Relaxed point defects in CaAl2Sb2O7 (R-3c)

Each is one defect in a periodic cell, named by the atoms that it adds and removes. Nearby atoms may have rearranged, and its site needn't be the most stable one. Unless it was free, the lattice is the bulk crystal's, which may come from another functional.

O in place of one Ca atom (Al16Ca7O57Sb16, charge +3, atomic moments summing to 2.4 μB), loosely relaxed in r2SCAN:
96
Lattice="-10.6065 0 0 -5.3033 -9.1855 0 -5.3033 -3.0618 14.7774" pbc="T T T"
Ca -7.765 -4.698 0.038
Ca -10.501 -9.111 0.052
O -11.189 -1.795 0.952
O -8.444 -9.108 1.312
O -14.107 -6.365 1.283
O -11.202 -4.589 1.349
O -8.895 -6.267 1.448
O -5.681 -4.506 1.405
O -8.621 -3.01 1.441
O -3.392 -2.796 1.411
O -11.48 -7.51 1.517
O -6.062 -1.654 1.452
O -13.75 -9.299 1.625
O -6.229 -7.319 1.639
Al -10.316 -3.147 1.831
Al -13.165 -7.703 1.997
Al -5.048 -2.966 2.023
Al -7.906 -7.58 2.068
Sb -2.306 -1.4 2.227
Sb -5.044 -6.047 2.405
Sb -10.563 -6.078 2.486
Sb -7.706 -1.633 2.524
O -10.555 -2.88 3.513
O -13.372 -7.387 3.71
O -5.121 -2.997 3.746
O -8.093 -7.754 3.769
Sb -15.955 -9.166 4.909
Sb -7.954 -4.7 4.92
Sb -10.598 -9.255 4.968
Sb -13.375 -4.648 4.997
Al -10.611 -3.043 5.242
Al -13.263 -7.66 5.433
Al -7.999 -7.718 5.501
Al -5.315 -3.073 5.472
O -11.6 -4.414 5.785
O -8.965 -3.292 5.847
O -14.248 -9.044 5.894
O -11.578 -7.834 5.919
O -6.289 -4.47 5.947
O -11.275 -1.554 5.932
O -8.954 -9.113 6.036
O -6.302 -7.833 6.005
O -8.668 -6.16 6.024
O -6.025 -1.562 6.035
O -3.667 -3.299 6.096
O -13.862 -6.15 6.155
Ca -10.692 -6.08 7.306
Ca -8.093 -1.617 7.297
Ca -5.32 -6.122 7.435
Ca -13.229 -1.614 7.439
O -12.329 -9.022 8.513
O -9.658 -7.804 8.627
O -9.688 -4.376 8.659
O -7.036 -3.236 8.749
O -17.642 -9.027 8.819
O -14.927 -7.891 8.824
O -7.293 -6.138 8.784
O -9.916 -10.708 8.918
O -15.329 -10.728 8.971
O -15.024 -4.459 8.986
O -12.38 -3.373 8.974
Al -10.671 -9.142 9.14
O -12.617 -6.169 9.251
Al -8.03 -4.605 9.257
Al -16.005 -9.162 9.442
Al -13.417 -4.629 9.695
Sb -13.233 -7.917 9.817
Sb -8.065 -7.645 9.775
Sb -10.647 -3.172 9.864
Sb -5.442 -3.036 9.892
O -11.101 -8.774 10.827
O -8.224 -4.648 10.977
O -16.032 -8.852 11.155
O -13.589 -4.401 11.426
Sb -18.347 -10.741 12.316
Sb -13.293 -10.676 12.276
Sb -15.982 -6.189 12.287
Sb -10.76 -5.985 12.356
Al -10.672 -9.067 12.526
O -9.578 -10.409 12.689
Al -8.065 -4.598 12.7
Al -15.911 -9.089 12.874
O -10.009 -7.586 13.218
O -7.082 -6.004 13.205
Al -13.374 -4.483 13.151
O -7.406 -3.063 13.175
O -14.961 -10.494 13.298
O -12.239 -9.373 13.291
O -17.568 -9.33 13.428
O -15.217 -7.57 13.435
O -9.682 -4.752 13.418
O -12.387 -5.895 13.492
O -12.672 -2.959 13.638
O -15.096 -4.884 13.792
O -15.91 -4.053 14.604
Ca -7.985 -7.636 14.705

O in place of one Ca atom (Al16Ca7O57Sb16, charge +1, atomic moments summing to 0.8 μB), loosely relaxed in r2SCAN:
96
Lattice="-10.6065 0 0 -5.3033 -9.1855 0 -5.3033 -3.0618 14.7774" pbc="T T T"
Ca -7.769 -4.769 0.056
O -11.193 -1.799 0.977
O -8.516 -9.143 1.315
O -3.436 -2.818 1.336
O -11.546 -7.505 1.416
O -14.187 -6.377 1.37
O -8.97 -6.296 1.439
O -11.252 -4.589 1.41
O -5.764 -4.517 1.439
O -8.649 -3.039 1.429
O -6.085 -1.663 1.442
O -6.332 -7.266 1.455
O -13.797 -9.32 1.664
Al -10.334 -3.162 1.866
Al -13.208 -7.712 2
Al -7.936 -7.598 2.012
Al -5.078 -2.999 1.993
Sb -2.357 -1.447 2.183
Sb -10.63 -6.138 2.479
Sb -5.189 -6.101 2.458
Sb -7.727 -1.664 2.524
O -10.498 -2.881 3.557
O -8.028 -7.746 3.73
O -13.168 -7.454 3.716
O -5.05 -2.951 3.72
Sb -15.928 -9.097 4.9
Sb -7.945 -4.6 4.933
Sb -10.596 -9.17 4.98
Sb -13.297 -4.557 4.953
Al -10.58 -2.986 5.297
Al -13.225 -7.604 5.434
Al -5.268 -3.019 5.444
Al -7.978 -7.652 5.464
O -14.234 -8.978 5.899
O -6.269 -4.395 5.934
O -11.562 -4.342 5.866
O -8.929 -3.2 5.899
O -11.285 -1.479 5.902
O -8.938 -9.029 6.032
O -11.572 -7.812 6.016
O -6.288 -7.769 5.983
O -8.671 -6.099 5.972
O -6.013 -1.517 5.99
O -13.865 -6.079 6.066
O -3.632 -3.242 6.082
Ca -13.324 -10.682 7.353
Ca -5.278 -6.067 7.401
Ca -10.713 -6.044 7.38
Ca -13.243 -1.549 7.436
O -12.331 -8.951 8.699
O -9.68 -7.753 8.726
O -7.308 -6.108 8.681
O -9.68 -4.339 8.701
O -15.321 -10.672 8.838
O -9.962 -10.677 8.793
O -17.645 -8.987 8.786
O -14.961 -7.801 8.773
O -7.047 -3.191 8.79
O -15.002 -4.388 8.932
O -12.629 -6.06 9.008
O -12.362 -3.239 9.001
Al -10.661 -9.121 9.268
Al -8.014 -4.594 9.257
Al -15.986 -9.118 9.364
Al -13.376 -4.568 9.608
Sb -8.023 -7.59 9.769
Sb -13.31 -7.701 9.855
Sb -10.606 -3.054 9.863
Sb -5.403 -2.975 9.857
O -10.752 -9.051 10.99
O -8.11 -4.791 10.974
O -15.982 -8.964 11.097
O -13.556 -4.545 11.357
Sb -18.475 -10.782 12.342
Sb -13.301 -10.745 12.258
Sb -16.03 -6.228 12.319
Sb -10.775 -6.165 12.354
Al -10.627 -9.227 12.706
Al -8.094 -4.682 12.698
Al -15.927 -9.164 12.818
O -9.583 -10.541 13.144
Al -13.344 -4.572 13.081
O -7.46 -3.142 13.187
O -14.964 -10.546 13.296
O -12.284 -9.446 13.31
O -7.108 -6.058 13.281
O -9.734 -4.829 13.345
O -17.576 -9.372 13.389
O -10.027 -7.685 13.357
O -15.267 -7.641 13.426
O -12.391 -5.983 13.496
O -12.624 -3.061 13.562
O -15.082 -4.927 13.757
O -15.878 -4.091 14.593
Ca -8.009 -7.749 14.744
Ca -15.845 -12.221 14.765

O in place of one Ca atom (Al16Ca7O57Sb16, charge -1, atomic moments summing to 0.8 μB), loosely relaxed in r2SCAN:
96
Lattice="-10.6065 0 0 -5.3033 -9.1855 0 -5.3033 -3.0618 14.7774" pbc="T T T"
Ca -2.668 -4.544 0.002
O -13.74 -9.171 1.262
O -6.381 -7.308 1.277
O -11.72 -1.883 1.275
O -8.682 -9.175 1.377
O -11.564 -7.454 1.356
O -14.223 -6.253 1.392
O -8.971 -6.278 1.354
O -11.289 -4.627 1.351
O -8.944 -2.908 1.397
O -6.01 -4.562 1.458
O -3.673 -2.904 1.476
O -6.275 -1.702 1.473
Al -13.241 -7.634 1.895
Al -7.969 -7.638 1.888
Al -10.634 -3.077 1.901
Al -5.324 -3.06 2.044
Sb -5.323 -6.173 2.367
Sb -10.605 -6.119 2.414
Sb -8.02 -1.472 2.359
Sb -2.613 -1.502 2.373
O -15.893 -9.235 3.288
O -13.179 -7.614 3.639
O -8.032 -7.604 3.634
O -10.636 -3.167 3.644
O -5.34 -3.065 3.773
Sb -10.613 -9.236 4.915
Sb -13.281 -4.596 4.909
Sb -7.929 -4.6 4.911
Sb -15.909 -9.21 5.102
Al -13.215 -7.637 5.347
Al -8.002 -7.647 5.341
Al -10.604 -3.133 5.351
Al -5.307 -3.077 5.482
O -14.194 -9.027 5.932
O -8.922 -9.038 5.927
O -6.309 -7.809 5.927
O -13.955 -6.147 5.943
O -8.937 -3.231 5.931
O -11.307 -1.589 5.949
O -11.571 -7.853 5.956
O -8.638 -6.121 5.961
O -11.609 -4.451 5.958
O -6.312 -4.421 6.038
O -3.636 -3.275 6.023
O -5.957 -1.534 6.051
Ca -15.889 -6.085 7.409
Ca -10.605 -6.142 7.362
Ca -7.916 -1.592 7.415
Ca -2.713 -1.557 7.41
O -15.222 -10.722 8.74
O -17.569 -9.026 8.724
O -12.285 -9.014 8.747
O -9.611 -7.859 8.745
O -14.927 -7.846 8.734
O -9.611 -4.412 8.725
O -9.932 -10.732 8.839
O -7.268 -6.152 8.752
O -12.585 -6.134 8.751
O -14.92 -4.411 8.813
O -6.957 -3.259 8.835
O -12.258 -3.241 8.75
Al -15.91 -9.198 9.323
Al -13.236 -4.595 9.344
Al -7.962 -4.631 9.34
Al -10.626 -9.182 9.351
Sb -13.266 -7.662 9.803
Sb -7.948 -7.684 9.801
Sb -10.59 -3.072 9.799
Sb -5.297 -3.079 9.896
O -15.926 -9.19 11.04
O -10.681 -9.102 11.061
O -8.033 -4.702 11.051
O -13.183 -4.584 11.056
Sb -18.562 -10.702 12.324
Sb -13.294 -10.703 12.319
Sb -15.916 -6.143 12.316
Sb -10.621 -6.121 12.336
Al -15.925 -9.185 12.779
Al -10.634 -9.182 12.803
Al -13.267 -4.582 12.798
Al -7.966 -4.609 12.79
O -14.976 -10.56 13.327
O -9.586 -10.479 13.28
O -17.589 -9.319 13.329
O -12.326 -9.316 13.312
O -15.208 -7.678 13.326
O -7.003 -6.002 13.302
O -14.908 -4.851 13.286
O -12.536 -3.052 13.308
O -7.362 -3.051 13.255
O -9.962 -7.646 13.381
O -12.27 -5.927 13.383
O -9.628 -4.79 13.383
Ca -13.242 -7.658 14.775
Ca -10.648 -3.081 14.776

O in place of one Ca atom (Al16Ca7O57Sb16, charge -3, atomic moments summing to 0.8 μB), loosely relaxed in r2SCAN:
96
Lattice="-10.6065 0 0 -5.3033 -9.1855 0 -5.3033 -3.0618 14.7774" pbc="T T T"
O -11.295 -4.713 1.243
O -11.663 -7.543 1.304
O -8.685 -9.218 1.437
O -14.265 -6.282 1.386
O -8.981 -6.345 1.397
O -6.053 -4.576 1.388
O -3.721 -2.92 1.415
O -6.349 -1.701 1.367
O -6.359 -7.371 1.459
O -8.967 -2.995 1.469
O -13.996 -9.213 1.554
O -11.693 -1.893 1.653
Al -13.308 -7.667 1.939
Al -7.976 -7.685 1.988
Al -10.652 -3.225 1.998
Al -5.391 -3.055 1.957
Sb -10.68 -6.194 2.399
Sb -5.325 -6.1 2.432
Sb -8.078 -1.567 2.452
Sb -2.763 -1.573 2.505
O -10.672 -3.85 3.638
O -8.051 -7.707 3.727
O -13.2 -7.528 3.674
O -5.405 -3.028 3.689
O -9.488 -1.615 3.908
Sb -15.832 -9.066 4.734
Sb -10.597 -9.137 4.936
Sb -7.939 -4.623 4.929
Sb -13.18 -4.46 4.947
Al -10.45 -2.925 5.124
Al -13.227 -7.552 5.396
Al -5.333 -3.021 5.41
Al -7.939 -7.67 5.451
O -11.321 -1.448 5.68
O -14.242 -8.887 5.941
O -8.957 -9.012 6.02
O -6.29 -7.787 6.021
O -11.556 -7.75 5.965
O -8.652 -6.128 5.978
O -13.854 -6.012 6
O -6.28 -4.396 5.998
O -11.591 -4.143 6.042
O -8.916 -3.291 5.986
O -3.665 -3.144 5.965
O -6.03 -1.483 5.961
Ca -13.312 -10.667 7.278
Ca -15.888 -6.117 7.318
Ca -10.623 -5.954 7.304
Ca -13.13 -1.526 7.27
O -15.28 -10.667 8.68
O -9.902 -10.66 8.731
O -17.595 -8.959 8.743
O -12.288 -8.968 8.694
O -9.639 -7.74 8.727
O -7.263 -6.072 8.741
O -14.922 -7.778 8.769
O -12.567 -6.08 8.77
O -14.919 -4.373 8.79
O -9.612 -4.357 8.779
O -12.276 -3.191 8.816
O -6.974 -3.169 8.79
Al -15.924 -9.134 9.29
Al -10.611 -9.124 9.257
Al -7.941 -4.55 9.337
Al -13.254 -4.56 9.365
Sb -13.239 -7.631 9.793
Sb -7.975 -7.595 9.776
Sb -10.589 -2.987 9.807
Sb -5.285 -2.984 9.8
O -15.904 -9.205 11.008
O -10.679 -9.098 10.982
O -13.215 -4.588 11.083
O -7.968 -4.642 11.054
Sb -18.562 -10.739 12.276
Sb -13.3 -10.725 12.293
Sb -15.945 -6.123 12.316
Sb -10.653 -6.126 12.301
Al -15.937 -9.183 12.741
Al -10.636 -9.189 12.725
Al -13.288 -4.596 12.825
Al -7.977 -4.6 12.796
O -9.593 -10.478 13.218
O -14.983 -10.54 13.316
O -17.606 -9.323 13.269
O -12.315 -9.325 13.275
O -15.225 -7.678 13.293
O -9.961 -7.654 13.313
O -7.02 -5.982 13.346
O -14.92 -4.871 13.329
O -9.659 -4.789 13.336
O -7.424 -3.044 13.318
O -12.291 -5.963 13.368
O -12.569 -3.065 13.351
Ca -13.303 -7.714 14.768
Ca -7.998 -7.675 14.752
Ca -10.614 -3.068 14.764

O in place of one Al atom (Al15Ca8O57Sb16, charge +1, atomic moments summing to 1.6 μB), loosely relaxed in r2SCAN:
96
Lattice="-10.6065 0 0 -5.3033 -9.1855 0 -5.3033 -3.0618 14.7774" pbc="T T T"
Ca -15.859 -9.119 0.001
Ca -2.68 -4.521 0.038
Ca -7.822 -4.531 0.094
Ca -5.338 -0.079 0.07
O -11.263 -4.554 1.327
O -13.89 -9.186 1.384
O -8.612 -9.176 1.421
O -11.578 -7.451 1.389
O -6.271 -7.454 1.395
O -14.215 -6.294 1.39
O -5.895 -4.582 1.441
O -8.913 -2.86 1.435
O -11.565 -1.663 1.382
O -8.888 -6.244 1.467
O -3.603 -2.858 1.456
O -6.275 -1.712 1.501
Al -10.593 -3.032 1.946
Al -13.234 -7.649 1.967
Al -7.935 -7.642 1.985
Al -5.262 -3.051 2.048
Sb -10.606 -6.073 2.404
Sb -5.262 -6.134 2.462
Sb -7.959 -1.506 2.496
Sb -2.598 -1.493 2.472
O -13.282 -7.679 3.691
O -7.897 -7.683 3.71
O -10.656 -3.059 3.672
O -5.281 -3.085 3.764
Sb -10.625 -9.228 4.945
Sb -13.298 -4.603 4.946
Sb -7.964 -4.629 4.939
Sb -15.936 -9.196 4.972
Al -13.271 -7.676 5.418
Al -7.972 -7.684 5.434
Al -10.627 -3.08 5.399
Al -5.325 -3.09 5.485
O -8.952 -9.059 5.968
O -14.272 -9.009 6.019
O -11.604 -7.861 5.974
O -6.315 -7.868 6.042
O -8.685 -6.151 5.958
O -13.946 -6.145 5.992
O -6.319 -4.454 6.015
O -11.619 -4.432 5.962
O -8.959 -3.265 5.959
O -3.657 -3.282 6.045
O -11.288 -1.553 6.012
O -6.011 -1.549 6.015
Ca -10.66 -6.133 7.337
Ca -15.902 -6.152 7.385
Ca -13.28 -1.575 7.38
Ca -7.99 -1.568 7.363
O -9.693 -7.863 8.681
O -7.301 -6.153 8.695
O -9.942 -10.761 8.77
O -12.335 -9.07 8.796
O -12.619 -6.185 8.819
O -14.959 -4.469 8.839
O -9.63 -4.455 8.768
O -12.284 -3.289 8.817
O -6.983 -3.238 8.779
O -15.227 -10.753 8.881
O -17.65 -9.047 8.863
O -15.004 -7.843 8.973
Al -15.981 -9.245 9.329
Al -10.642 -9.227 9.291
Al -7.948 -4.62 9.294
Al -13.285 -4.643 9.377
Sb -8.076 -7.611 9.762
Sb -10.615 -3.15 9.85
Sb -5.332 -3.079 9.835
Sb -13.245 -7.712 9.885
O -10.587 -9.179 11.022
O -7.89 -4.687 11.021
O -13.249 -4.627 11.109
O -16.017 -9.524 11.171
O -16.936 -8.588 11.798
Sb -18.586 -10.826 12.126
Sb -10.536 -6.066 12.335
Sb -15.782 -6.211 12.539
Sb -13.419 -10.566 12.671
Al -10.526 -9.16 12.743
Al -7.854 -4.554 12.737
Al -13.196 -4.582 12.838
O -17.558 -9.222 12.947
O -7.138 -3.004 13.222
O -9.515 -10.509 13.298
O -9.851 -7.627 13.323
O -12.525 -3.001 13.303
O -12.162 -9.297 13.413
O -14.825 -7.572 13.381
O -6.9 -5.924 13.394
O -14.885 -4.669 13.368
O -9.503 -4.733 13.354
O -12.145 -5.85 13.452
O -14.798 -10.577 13.935

O in place of one Al atom (Al15Ca8O57Sb16, charge +3), loosely relaxed in r2SCAN:
96
Lattice="-10.6065 0 0 -5.3033 -9.1855 0 -5.3033 -3.0618 14.7774" pbc="T T T"
Ca -15.876 -9.154 0.044
Ca -7.812 -4.589 0.055
Ca -2.668 -4.471 0.09
Ca -5.258 -0.1 0.158
O -14.201 -6.323 1.313
O -13.901 -9.202 1.4
O -11.547 -7.487 1.395
O -6.229 -7.471 1.439
O -8.903 -6.305 1.354
O -11.286 -4.595 1.378
O -5.87 -4.601 1.39
O -8.894 -2.894 1.41
O -3.596 -2.825 1.443
O -11.548 -1.685 1.403
O -6.284 -1.747 1.429
O -8.583 -9.162 1.469
Al -13.226 -7.66 1.941
Al -10.573 -3.064 1.935
Al -7.898 -7.62 1.999
Al -5.257 -3.065 2.002
Sb -10.561 -6.107 2.384
Sb -5.204 -6.123 2.445
Sb -7.948 -1.539 2.469
Sb -2.574 -1.507 2.493
O -13.28 -7.595 3.665
O -7.93 -7.515 3.72
O -10.595 -3.104 3.663
O -5.266 -3.106 3.714
Sb -10.633 -9.163 4.84
Sb -16.009 -9.131 4.939
Sb -13.262 -4.603 5.003
Sb -8.016 -4.554 4.986
Al -13.313 -7.654 5.386
Al -7.994 -7.572 5.442
Al -5.313 -3.092 5.425
Al -10.647 -3.026 5.381
O -9.004 -8.94 5.912
O -11.65 -7.888 5.949
O -11.455 -1.518 5.86
O -5.919 -1.511 5.922
O -14.321 -8.989 5.953
O -8.718 -6.071 6.037
O -11.586 -4.392 6.036
O -6.349 -4.388 6.038
O -8.994 -3.182 6.015
O -6.346 -7.807 6.061
O -13.918 -6.134 6.067
O -3.68 -3.299 6.065
Ca -13.119 -10.631 7.216
Ca -8.164 -10.632 7.242
Ca -10.727 -6.23 7.331
Ca -5.336 -6.075 7.419
O -15.267 -10.668 8.142
O -12.429 -3.225 8.675
O -10.034 -10.691 8.776
O -17.651 -9.067 8.798
O -12.341 -8.903 8.795
O -9.639 -7.81 8.784
O -7.333 -6.108 8.818
O -7.118 -3.169 8.826
O -9.721 -4.491 8.962
O -15.067 -4.393 8.996
Al -15.973 -9.357 9.149
O -15.052 -7.9 9.142
O -12.71 -6.055 9.118
Sb -10.658 -2.888 9.205
Al -10.665 -9.136 9.33
Al -7.969 -4.587 9.433
Al -13.395 -4.49 9.502
Sb -7.983 -7.661 9.827
Sb -5.469 -2.952 9.895
Sb -13.293 -7.703 10.024
O -16.05 -10.701 10.534
O -10.698 -9.153 11.055
O -7.936 -4.545 11.142
O -13.216 -3.971 11.203
Sb -18.372 -11.014 12.172
Sb -10.508 -6.124 12.29
Sb -13.172 -10.613 12.351
Sb -15.89 -6.178 12.43
Al -10.452 -9.203 12.765
O -15.808 -9.409 12.933
Al -13.221 -4.59 12.912
Al -7.943 -4.553 12.867
O -9.401 -10.589 13.178
O -12.253 -6.007 13.212
O -17.102 -9.535 13.289
O -9.8 -7.658 13.312
O -14.919 -4.694 13.329
O -12.098 -9.418 13.436
O -6.951 -5.901 13.442
O -9.617 -4.767 13.4
O -7.349 -2.97 13.416
O -15.002 -10.454 13.498
O -12.458 -3.101 13.497
O -15.014 -7.451 13.584

O in place of one Al atom (Al15Ca8O57Sb16, charge -1), loosely relaxed in r2SCAN:
96
Lattice="-10.6065 0 0 -5.3033 -9.1855 0 -5.3033 -3.0618 14.7774" pbc="T T T"
Ca -10.59 -9.164 0.024
Ca -7.989 -4.671 0.015
O -13.919 -9.177 1.386
O -6.319 -7.468 1.377
O -11.604 -7.436 1.424
O -14.243 -6.282 1.374
O -5.974 -4.578 1.406
O -8.903 -2.868 1.447
O -3.603 -2.912 1.426
O -11.568 -1.684 1.431
O -8.659 -9.23 1.52
O -11.295 -4.569 1.454
O -6.258 -1.681 1.456
O -8.903 -6.202 1.689
Al -7.974 -7.672 1.998
Al -13.272 -7.637 1.958
Al -5.283 -3.059 1.97
Al -10.573 -3.042 1.973
Sb -5.313 -6.126 2.406
Sb -10.662 -6.094 2.521
Sb -2.621 -1.566 2.492
Sb -7.935 -1.499 2.457
O -7.842 -7.765 3.738
O -13.313 -7.655 3.691
O -10.595 -3.054 3.709
O -5.283 -3.067 3.704
Sb -10.645 -9.201 4.949
Sb -13.309 -4.602 4.937
Sb -8.001 -4.605 4.931
Sb -15.964 -9.19 4.966
Al -13.304 -7.671 5.414
Al -10.636 -3.071 5.431
Al -5.345 -3.078 5.423
Al -7.974 -7.687 5.451
O -8.696 -6.148 5.946
O -14.28 -9.03 5.992
O -8.988 -9.035 6.001
O -11.641 -7.854 5.99
O -13.981 -6.136 5.978
O -11.639 -4.425 5.973
O -6.33 -4.442 5.971
O -8.973 -3.264 6.008
O -3.687 -3.273 6.015
O -11.318 -1.546 6.018
O -6.04 -1.548 5.978
O -6.319 -7.865 6.071
Ca -10.668 -6.136 7.371
Ca -5.325 -6.104 7.394
Ca -2.717 -1.579 7.397
Ca -7.996 -1.54 7.404
O -9.698 -7.823 8.746
O -7.331 -6.152 8.718
O -9.666 -4.411 8.748
O -9.991 -10.745 8.757
O -17.706 -9.063 8.817
O -12.327 -9.056 8.846
O -14.975 -7.844 8.773
O -12.638 -6.165 8.773
O -14.954 -4.436 8.848
O -12.302 -3.266 8.807
O -6.999 -3.26 8.758
O -15.285 -10.707 8.904
Al -16.019 -9.164 9.27
Al -10.634 -9.201 9.344
Al -7.993 -4.617 9.302
Al -13.278 -4.629 9.384
Sb -8.053 -7.625 9.829
Sb -5.364 -3.067 9.844
Sb -13.314 -7.674 9.856
Sb -10.642 -3.122 9.869
O -16.039 -8.7 11.023
O -8.016 -4.654 11.015
O -10.452 -9.2 11.059
O -13.137 -4.666 11.102
O -16.358 -9.681 12.04
Sb -18.684 -10.914 12.101
Sb -15.808 -6.166 12.38
Sb -10.537 -6.079 12.376
Sb -13.431 -10.585 12.585
O -17.612 -9.295 12.717
Al -7.864 -4.547 12.74
Al -10.519 -9.154 12.792
Al -13.196 -4.612 12.847
O -7.092 -3.028 13.183
O -14.883 -4.602 13.306
O -12.502 -3.022 13.282
O -9.51 -10.5 13.36
O -12.156 -9.279 13.371
O -9.799 -7.629 13.354
O -6.933 -5.915 13.362
O -9.528 -4.71 13.362
O -15.027 -7.438 13.504
O -12.16 -5.894 13.47
O -14.564 -10.637 14.076
Ca -18.456 -7.578 14.735
Ca -5.302 -3.049 14.715

O in place of one Al atom (Al15Ca8O57Sb16, charge -3), loosely relaxed in r2SCAN:
96
Lattice="-10.6065 0 0 -5.3033 -9.1855 0 -5.3033 -3.0618 14.7774" pbc="T T T"
Ca -7.922 -4.705 0.007
Ca -2.798 -4.542 0.061
O -11.549 -1.852 1.186
O -11.643 -7.591 1.439
O -6.356 -7.423 1.364
O -14.305 -6.375 1.372
O -14.048 -9.25 1.486
O -8.578 -9.256 1.479
O -9.004 -6.335 1.528
O -5.951 -4.559 1.467
Al -10.497 -3.29 1.533
O -8.713 -2.988 1.464
O -3.638 -2.897 1.503
O -6.257 -1.64 1.551
O -11.595 -4.741 1.725
Al -13.318 -7.721 1.96
Al -7.982 -7.69 2.01
Al -5.303 -3.017 2.067
Sb -5.328 -6.146 2.441
Sb -2.451 -1.613 2.404
Sb -10.706 -6.254 2.543
Sb -7.988 -1.565 2.534
O -10.478 -3.011 3.418
O -7.859 -7.702 3.743
O -13.265 -7.591 3.693
O -5.299 -3.081 3.795
Sb -15.896 -9.138 4.895
Sb -7.897 -4.621 4.919
Sb -13.297 -4.547 4.894
Sb -10.6 -9.2 4.956
Al -10.56 -3.058 5.137
Al -13.25 -7.625 5.42
Al -7.94 -7.669 5.463
Al -5.285 -3.049 5.517
O -11.538 -4.41 5.769
O -8.925 -3.224 5.842
O -11.276 -1.56 5.797
O -14.226 -9.008 5.944
O -8.934 -9.029 5.999
O -11.582 -7.829 5.977
O -13.93 -6.085 5.96
O -8.618 -6.124 5.987
O -3.6 -3.203 6.039
O -5.987 -1.514 6.033
O -6.292 -7.893 6.072
O -6.287 -4.405 6.05
Ca -18.437 -10.662 7.432
Ca -13.262 -10.714 7.397
Ca -15.868 -6.102 7.445
Ca -10.637 -6.093 7.398
O -15.306 -10.707 8.592
O -9.522 -7.855 8.723
O -14.834 -7.72 8.664
O -12.514 -6.076 8.727
O -9.572 -4.368 8.693
O -12.256 -3.238 8.703
O -9.874 -10.721 8.755
O -12.26 -9.045 8.815
O -7.219 -6.129 8.821
O -14.914 -4.409 8.823
O -6.94 -3.233 8.806
O -17.424 -9.006 9.107
Al -10.565 -9.169 9.299
Al -13.219 -4.606 9.336
Al -7.934 -4.595 9.35
Al -15.665 -9.13 9.354
Sb -10.589 -3.026 9.732
Sb -13.267 -7.706 9.94
Sb -7.95 -7.604 9.949
Sb -5.269 -3.031 9.856
O -14.634 -9.122 10.764
O -10.469 -9.169 11.017
O -8.067 -4.676 11.054
O -13.177 -4.433 11.058
Sb -13.516 -10.752 12.24
Sb -18.549 -10.71 12.326
Sb -10.715 -6.136 12.341
O -16.925 -8.534 12.39
Al -10.7 -9.227 12.727
Sb -15.968 -6.581 12.787
Al -13.392 -4.567 12.783
Al -7.992 -4.611 12.79
O -12.398 -9.345 13.184
O -9.68 -10.571 13.279
O -15.063 -4.692 13.252
O -7.287 -3.114 13.33
O -14.996 -10.766 13.393
O -17.881 -9.153 13.37
O -10.116 -7.687 13.405
O -7.151 -6.028 13.379
O -12.395 -5.927 13.361
O -9.679 -4.831 13.382
O -12.676 -3.044 13.432
O -15.449 -7.121 14.557
Ca -5.388 -3.099 14.615
Ca -10.599 -3.059 14.731

O in place of one Al atom (Al15Ca8O57Sb16, charge +2, atomic moments summing to 0.9 μB), loosely relaxed in r2SCAN:
96
Lattice="-10.6065 0 0 -5.3033 -9.1855 0 -5.3033 -3.0618 14.7774" pbc="T T T"
Ca -15.78 -9.13 0.006
Ca -13.168 -4.415 0.126
Ca -7.782 -4.415 0.084
Ca -5.332 -0.019 0.094
O -8.576 -9.101 1.336
O -13.815 -9.106 1.362
O -6.171 -7.449 1.395
O -8.83 -6.192 1.362
O -5.847 -4.555 1.407
O -11.219 -4.526 1.405
O -8.918 -2.754 1.39
O -6.261 -1.712 1.411
O -11.532 -1.605 1.434
O -11.497 -7.439 1.478
O -14.123 -6.2 1.459
O -3.572 -2.784 1.464
Al -7.868 -7.574 1.903
Al -13.175 -7.582 2.016
Al -10.569 -2.987 1.986
Al -5.234 -3.02 2.019
Sb -10.481 -6.04 2.43
Sb -5.211 -6.09 2.465
Sb -7.917 -1.447 2.458
Sb -2.594 -1.39 2.459
O -7.929 -7.605 3.631
O -13.299 -7.667 3.739
O -10.579 -3.035 3.71
O -5.303 -3.039 3.733
Sb -10.744 -9.205 4.9
Sb -16.004 -9.222 4.955
Sb -13.348 -4.649 4.971
Sb -8.049 -4.585 4.95
Al -8.025 -7.648 5.347
Al -10.695 -3.094 5.434
Al -5.363 -3.099 5.448
Al -13.368 -7.688 5.466
O -9.055 -8.979 5.881
O -11.634 -4.517 5.943
O -11.45 -1.569 5.941
O -14.361 -9.036 6.043
O -11.704 -7.905 6.032
O -6.395 -7.874 6.007
O -14.05 -6.158 6.038
O -8.723 -6.142 5.955
O -6.377 -4.441 6.001
O -6.012 -1.55 6.005
O -9.043 -3.297 6.061
O -3.722 -3.323 6.062
Ca -8.179 -10.65 7.243
Ca -10.662 -6.27 7.333
Ca -7.969 -1.578 7.342
Ca -5.473 -6.163 7.382
O -12.477 -3.307 8.385
O -10.039 -1.78 8.465
O -12.767 -6.261 8.743
O -17.669 -9.098 8.779
O -7.476 -6.136 8.787
O -7.086 -3.282 8.813
O -10.01 -10.796 8.859
O -12.365 -9.11 8.915
O -9.706 -7.923 8.861
O -15.066 -4.567 9.042
Al -13.336 -4.66 9.146
O -15.083 -8.099 9.184
O -9.842 -4.554 9.179
Al -16.041 -9.545 9.256
Al -10.681 -9.272 9.458
Al -8.064 -4.601 9.462
Sb -10.995 -3.096 9.566
Sb -8.009 -7.714 9.826
Sb -13.307 -7.74 9.941
Sb -5.463 -3.091 9.926
O -16.361 -10.734 10.717
O -12.475 -4.22 10.731
O -10.706 -9.278 11.197
O -7.805 -4.562 11.157
Sb -18.444 -10.641 12.276
Sb -15.89 -6.157 12.277
Sb -10.348 -6.088 12.28
Sb -13.231 -10.426 12.395
Al -12.984 -4.506 12.494
O -14.726 -4.61 12.726
Al -10.49 -9.134 12.921
Al -7.841 -4.423 12.875
O -15.872 -9.302 12.969
O -12.117 -5.884 13.13
O -12.422 -3.001 13.213
O -9.736 -7.602 13.378
O -9.517 -4.675 13.384
O -7.273 -2.808 13.351
O -9.398 -10.418 13.486
O -15.065 -10.341 13.544
O -17.2 -9.391 13.454
O -12.173 -9.242 13.508
O -14.915 -7.282 13.523
O -6.771 -5.697 13.489
